Relaxed structures: P-421c Pd4S(001) on Fm-3m Cu(110)

2 cells of Pd4S(001) on 6 of Cu(110), with [110] along [001]; the film is strained by +4.2% and −1.7% in the plane and −1.1% along its normal. The learned potential PET-MAD placed the film on the substrate, for up to three pairs of terminations. DFT then relaxed up to 6 Å on each side of the interface, with the rest of the substrate held and the rest of the film rigid, and the same atoms of each slab alone.

The interface (60 Cu, 40 Pd and 10 S atoms), relaxed in r2SCAN+rVV10:
110
Lattice="0 7.1388 0 -7.5718 0 0 0 0 38.4" pbc="T T F"
Cu -6.306 1.783 6.561
Cu -3.782 1.783 6.561
Cu -1.258 1.783 6.561
Cu -6.306 5.352 6.561
Cu -3.782 5.352 6.561
Cu -1.258 5.352 6.561
Cu -7.568 3.568 7.696
Cu -5.044 3.568 7.696
Cu -2.52 3.568 7.696
Cu -7.568 7.137 7.696
Cu -5.044 7.137 7.696
Cu -2.52 7.137 7.696
Cu -6.305 1.785 8.994
Cu -3.781 1.785 8.994
Cu -1.257 1.785 8.994
Cu -6.305 5.354 8.994
Cu -3.781 5.354 8.994
Cu -1.257 5.354 8.994
Cu -7.57 0 10.229
Cu -5.046 0 10.229
Cu -2.523 0 10.229
Cu -7.57 3.569 10.229
Cu -5.046 3.569 10.229
Cu -2.523 3.569 10.229
Cu -6.31 1.785 11.467
Cu -3.786 1.785 11.467
Cu -1.262 1.785 11.467
Cu -6.31 5.354 11.467
Cu -3.786 5.354 11.467
Cu -1.262 5.354 11.467
Cu -5.049 3.574 12.732
Cu -0.01 3.575 12.739
Cu -5.047 7.134 12.739
Cu -0.009 7.133 12.732
Cu -2.529 0.003 12.751
Cu -2.529 3.566 12.751
Cu -6.319 1.784 13.954
Cu -3.791 1.782 14.009
Cu -1.275 1.787 14.008
Cu -6.32 5.354 14
Cu -3.788 5.356 14.001
Cu -1.281 5.351 14
Cu -5.055 3.586 15.214
Cu -0.015 3.589 15.247
Cu -5.061 7.119 15.248
Cu -0.023 7.12 15.216
Cu -2.53 3.589 15.288
Cu -2.547 7.118 15.287
Cu -6.33 1.782 16.403
Cu -3.77 1.792 16.528
Cu -1.316 1.775 16.525
Cu -3.834 5.341 16.566
Cu -6.329 5.355 16.605
Cu -1.254 5.367 16.564
Cu -7.46 0.128 17.63
Cu -5.207 3.44 17.623
Cu -5.031 0.082 17.708
Cu -0.062 3.487 17.704
Cu -2.567 3.659 17.814
Cu -2.525 7.049 17.81
Pd -1.095 1.654 19.167
Pd -4.016 1.92 19.17
Pd -4.546 5.197 19.152
Pd -0.573 5.506 19.15
Pd -6.192 0.334 19.972
Pd -6.489 3.231 19.971
Pd -2.306 3.903 20.316
Pd -2.814 6.804 20.31
S -6.351 5.352 20.963
S -2.561 1.782 21.177
Pd -0.325 1.428 21.875
Pd -4.798 2.136 21.88
Pd -4.192 4.934 21.945
Pd -0.936 5.771 21.947
Pd -6.774 3.876 22.872
Pd -5.927 6.826 22.874
Pd -3.017 0.316 22.986
Pd -2.112 3.245 22.99
S -6.35 1.781 23.803
S -2.565 5.35 23.822
Pd -0.977 1.345 24.686
Pd -4.153 2.215 24.689
Pd -4.763 4.914 24.686
Pd -0.367 5.784 24.689
Pd -5.905 0.309 25.696
Pd -6.8 3.249 25.693
Pd -2.119 3.878 25.696
Pd -3.014 6.818 25.693
S -2.564 1.777 26.583
S -6.35 5.347 26.583
Pd -0.349 1.348 27.45
Pd -4.135 4.917 27.45
Pd -4.783 2.207 27.453
Pd -0.997 5.776 27.453
Pd -3.005 0.354 28.428
Pd -2.129 3.197 28.432
Pd -6.791 3.923 28.428
Pd -5.915 6.767 28.432
S -6.356 1.776 29.265
S -2.57 5.345 29.265
Pd -0.928 1.328 30.307
Pd -4.2 2.214 30.308
Pd -4.714 4.898 30.307
Pd -0.414 5.783 30.308
Pd -5.851 0.277 31.098
Pd -6.848 3.268 31.095
Pd -2.065 3.846 31.098
Pd -3.062 6.838 31.095
S -2.563 1.771 31.908
S -6.349 5.34 31.908

The strained slab of P-421c Pd4S(001) alone (40 Pd and 10 S atoms), relaxed in r2SCAN+rVV10:
50
Lattice="0 7.1388 0 -7.5718 0 0 0 0 25.6" pbc="T T F"
Pd -0.976 1.339 6.5
Pd -4.174 2.213 6.504
Pd -4.763 4.908 6.499
Pd -0.387 5.782 6.504
Pd -5.958 0.361 7.315
Pd -6.763 3.19 7.314
Pd -2.172 3.93 7.315
Pd -2.977 6.759 7.314
S -2.574 1.774 8.077
S -6.359 5.344 8.077
Pd -0.311 1.34 9.136
Pd -4.846 2.21 9.139
Pd -4.097 4.91 9.136
Pd -1.06 5.779 9.139
Pd -3.024 0.346 10.068
Pd -2.134 3.203 10.07
Pd -6.81 3.915 10.068
Pd -5.92 6.772 10.07
S -6.363 1.774 10.965
S -2.577 5.343 10.965
Pd -0.99 1.338 11.841
Pd -4.165 2.208 11.844
Pd -4.776 4.908 11.841
Pd -0.379 5.777 11.844
Pd -6.813 3.242 12.848
Pd -3.027 6.811 12.848
Pd -5.917 0.302 12.851
Pd -2.132 3.872 12.851
S -2.577 1.77 13.738
S -6.363 5.34 13.738
Pd -0.362 1.341 14.605
Pd -4.795 2.2 14.608
Pd -4.147 4.91 14.605
Pd -1.01 5.769 14.608
Pd -3.017 0.347 15.584
Pd -2.142 3.19 15.587
Pd -6.803 3.917 15.584
Pd -5.928 6.76 15.587
S -6.368 1.769 16.421
S -2.583 5.338 16.421
Pd -0.941 1.322 17.462
Pd -4.212 2.207 17.463
Pd -4.727 4.891 17.462
Pd -0.426 5.777 17.463
Pd -6.86 3.262 18.25
Pd -3.074 6.831 18.25
Pd -5.864 0.27 18.253
Pd -2.078 3.839 18.253
S -2.576 1.764 19.064
S -6.361 5.333 19.064

The interface (60 Cu, 40 Pd and 10 S atoms), relaxed in r2SCAN+rVV10:
110
Lattice="0 7.1388 0 -7.5718 0 0 0 0 38.4" pbc="T T F"
Cu -6.306 1.783 6.667
Cu -3.782 1.783 6.667
Cu -1.258 1.783 6.667
Cu -6.306 5.352 6.667
Cu -3.782 5.352 6.667
Cu -1.258 5.352 6.667
Cu -7.568 3.568 7.802
Cu -5.044 3.568 7.802
Cu -2.52 3.568 7.802
Cu -7.568 7.137 7.802
Cu -5.044 7.137 7.802
Cu -2.52 7.137 7.802
Cu -6.305 1.785 9.1
Cu -3.781 1.785 9.1
Cu -1.257 1.785 9.1
Cu -6.305 5.354 9.1
Cu -3.781 5.354 9.1
Cu -1.257 5.354 9.1
Cu -7.57 0 10.335
Cu -5.046 0 10.335
Cu -2.523 0 10.335
Cu -7.57 3.569 10.335
Cu -5.046 3.569 10.335
Cu -2.523 3.569 10.335
Cu -6.31 1.785 11.573
Cu -3.786 1.785 11.573
Cu -1.262 1.785 11.573
Cu -6.31 5.354 11.573
Cu -3.786 5.354 11.573
Cu -1.262 5.354 11.573
Cu -5.05 0 12.844
Cu -0.003 0.002 12.846
Cu -5.05 3.57 12.85
Cu -2.528 3.572 12.843
Cu 0 3.567 12.842
Cu -2.526 7.137 12.847
Cu -6.314 1.777 14.098
Cu -3.79 1.78 14.104
Cu -1.272 1.788 14.1
Cu -6.316 5.359 14.103
Cu -3.792 5.362 14.099
Cu -1.262 5.351 14.099
Cu -7.566 3.562 15.347
Cu -2.545 3.578 15.348
Cu -5.055 0.001 15.359
Cu -0.015 0.004 15.372
Cu -5.055 3.569 15.354
Cu -2.524 7.135 15.375
Cu -6.31 1.752 16.637
Cu -3.791 1.753 16.623
Cu -1.264 1.785 16.61
Cu -6.32 5.386 16.622
Cu -3.806 5.387 16.639
Cu -1.278 5.355 16.611
Cu -7.51 3.554 17.797
Cu -5.057 3.567 17.755
Cu -2.603 3.589 17.799
Cu -7.558 0.013 17.896
Cu -5.056 0.003 17.891
Cu -2.559 7.122 17.904
Pd -1.288 1.993 19.202
Pd -1.249 5.147 19.206
Pd -4.019 1.802 19.261
Pd -6.082 5.339 19.26
S -1.248 0.002 20.329
Pd -6.505 0.648 20.266
S -5.059 3.567 20.3
Pd -3.579 6.513 20.309
Pd -7.279 3.285 20.984
Pd -2.838 3.854 20.986
Pd -1.758 1.434 22.035
Pd -4.68 1.949 21.973
Pd -5.435 5.188 21.97
Pd -0.786 5.701 22.04
S -1.276 3.567 22.895
S -5.065 -0.001 23.025
Pd -7.239 0.487 23.691
Pd -6.612 3.201 23.732
Pd -3.512 3.938 23.737
Pd -2.89 6.651 23.68
Pd -4.617 1.466 24.766
Pd -1.728 2.1 24.766
Pd -0.831 5.036 24.766
Pd -5.514 5.669 24.766
S -5.06 3.567 25.653
S -1.274 7.136 25.653
Pd -6.65 0.433 26.529
Pd -7.26 3.133 26.526
Pd -2.864 4.003 26.529
Pd -3.474 6.702 26.526
Pd -1.707 1.521 27.538
Pd -4.624 2.041 27.54
Pd -5.493 5.09 27.538
Pd -0.838 5.611 27.54
S -1.281 3.568 28.599
S -5.067 7.137 28.599
Pd -7.219 0.41 29.207
Pd -6.699 3.13 29.184
Pd -3.433 3.979 29.207
Pd -2.913 6.7 29.184
Pd -4.646 1.746 30.432
Pd -1.713 1.783 30.428
Pd -0.86 5.316 30.432
Pd -5.499 5.353 30.428
Pd -6.6 0.408 31.777
Pd -7.292 3.086 31.752
S -5.057 3.558 31.796
Pd -2.814 3.978 31.777
Pd -3.506 6.655 31.752
S -1.271 7.128 31.796

The strained slab of P-421c Pd4S(001) alone (40 Pd and 10 S atoms), relaxed in r2SCAN+rVV10:
50
Lattice="0 7.1388 0 -7.5718 0 0 0 0 25.6" pbc="T T F"
Pd -4.464 1.498 6.598
Pd -1.68 2.098 6.576
Pd -0.671 5.07 6.601
Pd -5.46 5.668 6.575
S -1.201 0.013 7.307
S -4.985 3.581 7.306
Pd -6.617 0.423 8.148
Pd -7.132 3.121 8.113
Pd -2.831 3.997 8.147
Pd -3.348 6.695 8.119
Pd -1.629 1.447 9.238
Pd -5.418 5.014 9.237
Pd -4.583 2.127 9.258
Pd -0.799 5.696 9.259
S -5.036 0.002 10.053
S -1.251 3.572 10.055
Pd -7.216 0.434 10.979
Pd -6.647 3.153 10.964
Pd -3.431 4.003 10.979
Pd -2.86 6.723 10.966
Pd -4.612 1.463 11.973
Pd -1.723 2.097 11.973
Pd -0.826 5.033 11.973
Pd -5.509 5.666 11.973
S -5.055 3.564 12.86
S -1.269 7.134 12.86
Pd -6.645 0.431 13.736
Pd -7.255 3.13 13.733
Pd -2.859 4 13.736
Pd -3.469 6.7 13.733
Pd -1.702 1.518 14.745
Pd -4.619 2.039 14.747
Pd -5.488 5.087 14.745
Pd -0.833 5.608 14.747
S -1.276 3.565 15.807
S -5.062 7.135 15.807
Pd -7.214 0.407 16.414
Pd -6.694 3.127 16.391
Pd -3.428 3.977 16.414
Pd -2.908 6.697 16.391
Pd -4.641 1.744 17.639
Pd -1.708 1.78 17.636
Pd -5.494 5.35 17.636
Pd -0.855 5.313 17.639
Pd -6.595 0.405 18.984
Pd -7.287 3.083 18.96
S -5.052 3.555 19.003
Pd -2.809 3.975 18.984
Pd -3.501 6.652 18.96
S -1.266 7.125 19.003

The interface (60 Cu, 40 Pd and 10 S atoms), relaxed in r2SCAN+rVV10:
110
Lattice="0 7.1388 0 -7.5718 0 0 0 0 38.4" pbc="T T F"
Cu -6.306 1.783 6.793
Cu -3.782 1.783 6.793
Cu -1.258 1.783 6.793
Cu -6.306 5.352 6.793
Cu -3.782 5.352 6.793
Cu -1.258 5.352 6.793
Cu -7.568 3.568 7.928
Cu -5.044 3.568 7.928
Cu -2.52 3.568 7.928
Cu -7.568 7.137 7.928
Cu -5.044 7.137 7.928
Cu -2.52 7.137 7.928
Cu -6.305 1.785 9.226
Cu -3.781 1.785 9.226
Cu -1.257 1.785 9.226
Cu -6.305 5.354 9.226
Cu -3.781 5.354 9.226
Cu -1.257 5.354 9.226
Cu -7.57 0 10.46
Cu -5.046 0 10.46
Cu -2.523 0 10.46
Cu -7.57 3.569 10.46
Cu -5.046 3.569 10.46
Cu -2.523 3.569 10.46
Cu -6.31 1.785 11.699
Cu -3.786 1.785 11.699
Cu -1.262 1.785 11.699
Cu -6.31 5.354 11.699
Cu -3.786 5.354 11.699
Cu -1.262 5.354 11.699
Cu -2.529 7.135 12.949
Cu -5.047 0 12.978
Cu -7.571 3.573 12.954
Cu -5.054 3.57 12.977
Cu -2.527 3.572 12.976
Cu -0.002 7.137 12.978
Cu -6.31 1.776 14.234
Cu -3.795 1.795 14.228
Cu -1.266 1.785 14.209
Cu -3.793 5.346 14.247
Cu -6.316 5.364 14.249
Cu -1.267 5.353 14.218
Cu -0.005 3.594 15.432
Cu -2.532 7.116 15.417
Cu -5.063 3.596 15.505
Cu -2.529 3.605 15.515
Cu -5.049 7.114 15.511
Cu -0.011 7.104 15.524
Cu -1.27 1.787 16.63
Cu -6.327 1.763 16.722
Cu -3.793 1.812 16.713
Cu -3.793 5.349 16.824
Cu -6.324 5.358 16.833
Cu -1.272 5.351 16.825
Cu -2.496 0.059 17.819
Cu -0.057 3.515 17.856
Cu -5.048 3.39 18.04
Cu -5.075 0.196 18.05
Cu -2.537 3.58 18.079
Cu -0.009 7.102 18.101
S -1.233 1.771 19.064
S -4.948 5.361 19.107
Pd -3.557 1.599 19.58
Pd -6.475 1.978 19.606
Pd -7.201 5.05 19.729
Pd -2.704 5.643 19.709
Pd -0.82 0.234 20.788
Pd -1.565 3.324 20.772
Pd -4.638 3.808 20.819
Pd -5.329 6.903 20.82
S -4.996 1.787 21.821
S -1.189 5.345 21.795
Pd -2.785 1.36 22.461
Pd -7.198 2.208 22.484
Pd -6.557 4.94 22.533
Pd -3.403 5.764 22.518
Pd -5.452 0.31 23.6
Pd -4.514 3.254 23.6
Pd -1.658 3.864 23.582
Pd -0.753 6.839 23.584
S -1.197 1.782 24.446
S -4.983 5.352 24.446
Pd -3.397 1.348 25.319
Pd -6.572 2.218 25.322
Pd -7.183 4.918 25.319
Pd -2.786 5.787 25.322
Pd -0.752 0.312 26.329
Pd -1.648 3.252 26.326
Pd -4.538 3.882 26.329
Pd -5.434 6.821 26.326
S -4.976 1.778 27.197
S -1.19 5.348 27.197
Pd -2.762 1.363 28.066
Pd -7.197 2.201 28.064
Pd -6.548 4.932 28.066
Pd -3.411 5.771 28.064
Pd -5.403 0.344 29.055
Pd -4.557 3.221 29.057
Pd -1.617 3.913 29.055
Pd -0.771 6.79 29.057
S -1.2 1.778 30.097
S -4.986 5.347 30.097
Pd -3.391 1.338 30.838
Pd -6.577 2.223 30.836
Pd -7.177 4.908 30.838
Pd -2.791 5.792 30.836
Pd -0.714 0.182 31.691
Pd -1.685 3.381 31.684
Pd -4.5 3.752 31.691
Pd -5.471 6.951 31.684

The strained slab of P-421c Pd4S(001) alone (40 Pd and 10 S atoms), relaxed in r2SCAN+rVV10:
50
Lattice="0 7.1388 0 -7.5718 0 0 0 0 25.92" pbc="T T F"
S -1.203 1.782 6.668
S -4.988 5.353 6.668
Pd -3.393 1.336 7.494
Pd -6.586 2.23 7.494
Pd -7.178 4.906 7.493
Pd -2.799 5.799 7.494
Pd -0.737 0.294 8.348
Pd -1.669 3.271 8.346
Pd -4.523 3.864 8.347
Pd -5.455 6.841 8.347
S -4.989 1.783 9.243
S -1.203 5.351 9.243
Pd -2.746 1.347 10.176
Pd -7.232 2.218 10.176
Pd -6.532 4.916 10.176
Pd -3.446 5.787 10.176
Pd -5.451 0.341 11.139
Pd -4.528 3.224 11.139
Pd -1.665 3.91 11.139
Pd -0.742 6.793 11.139
S -1.201 1.782 12.024
S -4.987 5.351 12.024
Pd -3.401 1.348 12.897
Pd -6.577 2.218 12.9
Pd -7.187 4.917 12.897
Pd -2.791 5.787 12.9
Pd -0.757 0.312 13.907
Pd -1.652 3.252 13.904
Pd -4.543 3.881 13.907
Pd -5.438 6.821 13.904
S -4.981 1.778 14.775
S -1.195 5.347 14.775
Pd -2.767 1.362 15.644
Pd -7.202 2.201 15.642
Pd -6.553 4.932 15.644
Pd -3.416 5.77 15.642
Pd -5.407 0.343 16.633
Pd -4.562 3.22 16.635
Pd -1.621 3.913 16.633
Pd -0.776 6.79 16.635
S -1.205 1.777 17.675
S -4.991 5.347 17.675
Pd -3.396 1.338 18.416
Pd -6.581 2.222 18.414
Pd -7.182 4.907 18.416
Pd -2.795 5.792 18.414
Pd -0.719 0.182 19.269
Pd -1.689 3.381 19.262
Pd -4.505 3.751 19.269
Pd -5.475 6.95 19.262
